Relaxed structures: I4/mmm Pt2Si(100) on Fm-3m SrSe(100)

5 cells of Pt2Si(100) on 6 of SrSe(100), with [02-1] along [01-3]; the film is strained by +0.4% and −0.4% in the plane and +0.1% along its normal. The learned potential PET-MAD placed the film on the substrate, for up to three pairs of terminations. DFT then relaxed up to 6 Å on each side of the interface, with the rest of the substrate held and the rest of the film rigid, and the same atoms of each slab alone.

The interface (60 Pt, 36 Se, 30 Si and 36 Sr atoms), relaxed in r2SCAN+rVV10:
162
Lattice="4.4203 8.8405 0 -8.8405 8.8405 0 0 0 43.2" pbc="T T F"
Se 0.001 0.004 7.488
Se -4.42 4.425 7.488
Se 0.001 4.424 7.488
Se -4.42 8.845 7.488
Se 0.001 8.845 7.488
Se -4.42 13.265 7.488
Sr -2.209 2.214 7.569
Sr -6.629 6.634 7.569
Sr -2.209 6.634 7.569
Sr 2.212 6.634 7.569
Sr -6.629 11.054 7.569
Sr -2.209 11.054 7.569
Se -2.21 2.214 10.632
Sr -4.415 4.425 10.607
Sr 0.005 4.425 10.607
Se -6.63 6.634 10.632
Se -2.21 6.634 10.632
Se 2.211 6.634 10.632
Sr -8.835 8.845 10.607
Sr -4.415 8.845 10.607
Sr 0.005 8.845 10.607
Se -6.63 11.054 10.632
Se -2.21 11.054 10.632
Sr -4.415 13.266 10.607
Se 0 0 13.743
Sr -2.21 2.21 13.743
Se -4.42 4.42 13.743
Se 0 4.42 13.743
Sr -6.63 6.63 13.743
Sr -2.21 6.63 13.743
Sr 2.21 6.63 13.743
Se -4.42 8.84 13.743
Se 0 8.841 13.743
Sr -6.63 11.051 13.743
Sr -2.21 11.051 13.743
Se -4.42 13.261 13.743
Sr 0 0 16.869
Se -2.21 2.21 16.869
Sr -4.42 4.42 16.869
Sr 0 4.42 16.869
Se -6.63 6.63 16.869
Se -2.21 6.63 16.869
Se 2.21 6.63 16.869
Sr -4.42 8.84 16.869
Sr 0 8.841 16.869
Se -6.63 11.051 16.869
Se -2.21 11.051 16.869
Sr -4.42 13.261 16.869
Sr -2.24 6.599 19.929
Sr -6.6 11.079 19.928
Sr 2.206 6.639 20.027
Sr -6.586 6.656 19.989
Se -4.421 8.84 19.998
Se -0.014 8.829 19.988
Se -8.829 8.854 19.991
Sr -2.258 11.025 19.993
Sr 2.209 11.043 20.029
Se -0.034 13.206 19.952
Se -4.391 13.315 19.951
Se 0.001 4.417 20.085
Se -2.361 6.492 22.906
Se -6.472 11.184 22.913
Sr -0.049 13.164 23.041
Sr -4.376 13.367 23.036
Sr -0.134 8.761 23.07
Sr -8.723 8.915 23.075
Se -6.572 6.682 23.158
Se 2.302 6.73 23.247
Se -2.283 11.004 23.172
Sr -4.416 8.829 23.303
Se 2.101 10.95 23.251
Sr -0.006 4.421 23.421
Si -5.794 11.33 25.495
Si -3.118 6.354 25.556
Pt -5.601 6.774 25.665
Pt 2.892 7.433 25.727
Pt 1.461 10.261 25.73
Pt -3.313 10.918 25.663
Pt -1.964 8.436 25.914
Pt -6.952 9.258 25.909
Si -2.249 13.266 25.934
Si -0.605 0.82 26.079
Pt 0.714 2.84 26.081
Pt -4.338 4.345 26.056
Pt -0.77 6.012 26.079
Si 0.534 8.037 26.082
Pt -4.582 13.337 26.052
Si 0.826 11.581 27.737
Si -5.318 14.954 27.733
Si -0.035 4.428 27.775
Pt -3.83 7.5 27.762
Si -6.202 7.955 27.762
Si -2.72 9.745 27.765
Pt -5.091 10.206 27.757
Pt -1.619 11.932 27.85
Pt -2.88 14.602 27.846
Pt -1.242 2.257 27.904
Pt -2.448 4.911 27.887
Pt 1.173 6.6 27.907
Pt -0.231 9.415 27.867
Pt -6.465 12.789 27.893
Pt -4.266 17.124 27.867
Pt -2.037 8.428 29.748
Pt -6.877 9.271 29.747
Si -0.498 0.87 29.797
Pt 0.602 3.088 29.81
Pt -0.676 5.769 29.807
Si -3.121 6.221 29.792
Pt -5.552 6.646 29.791
Pt 2.849 7.499 29.835
Si 0.423 7.989 29.796
Pt 1.496 10.202 29.833
Pt -3.366 11.053 29.793
Si -5.794 11.478 29.793
Pt 0.176 12.842 29.797
Si -2.249 13.269 29.816
Pt -4.671 13.701 29.799
Pt -1.14 2.215 31.769
Si -0.037 4.43 31.778
Pt -2.471 4.876 31.768
Pt 1.065 6.644 31.768
Pt -3.792 7.519 31.769
Si -6.225 7.966 31.778
Pt -0.256 9.287 31.769
Si -2.689 9.734 31.778
Pt -5.124 10.181 31.768
Si 0.847 11.502 31.778
Pt -1.587 11.949 31.768
Pt -6.445 12.823 31.769
Pt -2.908 14.592 31.769
Si -5.341 15.038 31.778
Pt -4.239 17.253 31.768
Pt 0.632 3.086 33.709
Pt -0.71 5.771 33.707
Pt -5.556 6.622 33.709
Pt 2.827 7.539 33.707
Pt -2.02 8.39 33.709
Pt -6.898 9.307 33.707
Pt 1.516 10.159 33.709
Pt -3.362 11.076 33.707
Pt 0.174 12.844 33.707
Pt -4.672 13.695 33.709
Si -0.479 0.893 33.827
Si -3.132 6.197 33.827
Si 0.405 7.965 33.827
Si -5.784 11.501 33.827
Si -2.248 13.27 33.827
Pt -1.18 2.288 35.649
Pt -2.432 4.792 35.642
Pt 1.105 6.56 35.642
Pt -3.832 7.592 35.649
Pt -0.296 9.36 35.649
Pt -5.084 10.096 35.642
Pt -1.548 11.864 35.642
Pt -6.485 12.896 35.649
Pt -2.948 14.665 35.649
Pt -4.2 17.168 35.642
Si -0.037 4.426 35.728
Si -6.226 7.963 35.728
Si -2.689 9.731 35.728
Si 0.847 11.499 35.728
Si -5.342 15.035 35.728

The strained slab of I4/mmm Pt2Si(100) alone (60 Pt and 30 Si atoms), relaxed in r2SCAN+rVV10:
90
Lattice="4.4203 8.8405 0 -8.8405 8.8405 0 0 0 23.04" pbc="T T F"
Si -0.476 0.898 6.557
Si -3.123 6.193 6.557
Si 0.411 7.965 6.556
Si -5.78 11.506 6.557
Si -2.241 13.268 6.557
Pt 0.674 3.016 6.662
Pt -0.737 5.846 6.66
Pt -5.508 6.539 6.665
Pt 2.796 7.623 6.662
Pt -1.974 8.307 6.664
Pt -6.932 9.394 6.664
Pt 1.558 10.084 6.663
Pt -3.394 11.156 6.662
Pt 0.147 12.917 6.66
Pt -4.627 13.619 6.663
Si -0.032 4.431 8.498
Si -6.22 7.967 8.491
Si -2.685 9.734 8.492
Si 0.851 11.502 8.497
Si -5.336 15.041 8.494
Pt -1.149 2.236 8.589
Pt -2.451 4.856 8.588
Pt 1.086 6.626 8.588
Pt -3.801 7.538 8.588
Pt -0.265 9.307 8.588
Pt -5.104 10.162 8.588
Pt -1.567 11.929 8.588
Pt -6.453 12.845 8.589
Pt -2.917 14.612 8.588
Pt -4.219 17.236 8.588
Si -0.474 0.894 10.526
Pt 0.627 3.112 10.529
Pt -0.691 5.75 10.529
Si -3.127 6.199 10.526
Pt -5.562 6.649 10.528
Pt 2.846 7.518 10.528
Si 0.41 7.967 10.526
Pt -2.026 8.417 10.529
Pt -6.879 9.285 10.528
Pt 1.51 10.184 10.529
Pt -3.343 11.053 10.528
Si -5.779 11.503 10.526
Pt 0.193 12.822 10.529
Si -2.243 13.271 10.526
Pt -4.678 13.721 10.528
Pt -1.135 2.216 12.498
Si -0.032 4.431 12.507
Pt -2.466 4.878 12.498
Pt 1.07 6.646 12.498
Pt -3.787 7.521 12.498
Si -6.22 7.967 12.507
Pt -0.251 9.289 12.498
Si -2.684 9.735 12.507
Pt -5.118 10.182 12.498
Si 0.852 11.504 12.507
Pt -1.582 11.95 12.498
Pt -6.44 12.825 12.498
Pt -2.903 14.593 12.498
Si -5.336 15.04 12.507
Pt -4.234 17.255 12.498
Pt 0.638 3.088 14.439
Pt -0.704 5.773 14.436
Pt -5.551 6.624 14.439
Pt 2.832 7.541 14.436
Pt -2.014 8.392 14.439
Pt -6.893 9.309 14.436
Pt 1.522 10.16 14.439
Pt -3.357 11.077 14.436
Pt 0.18 12.845 14.436
Pt -4.667 13.696 14.439
Si -0.474 0.894 14.557
Si -3.127 6.199 14.557
Si 0.41 7.967 14.557
Si -5.779 11.503 14.557
Si -2.242 13.271 14.557
Pt -1.175 2.289 16.379
Pt -2.426 4.793 16.372
Pt 1.11 6.561 16.372
Pt -3.827 7.594 16.379
Pt -0.291 9.362 16.379
Pt -5.079 10.097 16.372
Pt -1.543 11.865 16.372
Pt -6.479 12.898 16.379
Pt -2.943 14.666 16.379
Pt -4.195 17.17 16.372
Si -0.032 4.428 16.457
Si -6.221 7.964 16.457
Si -2.684 9.732 16.457
Si 0.852 11.5 16.457
Si -5.336 15.037 16.457
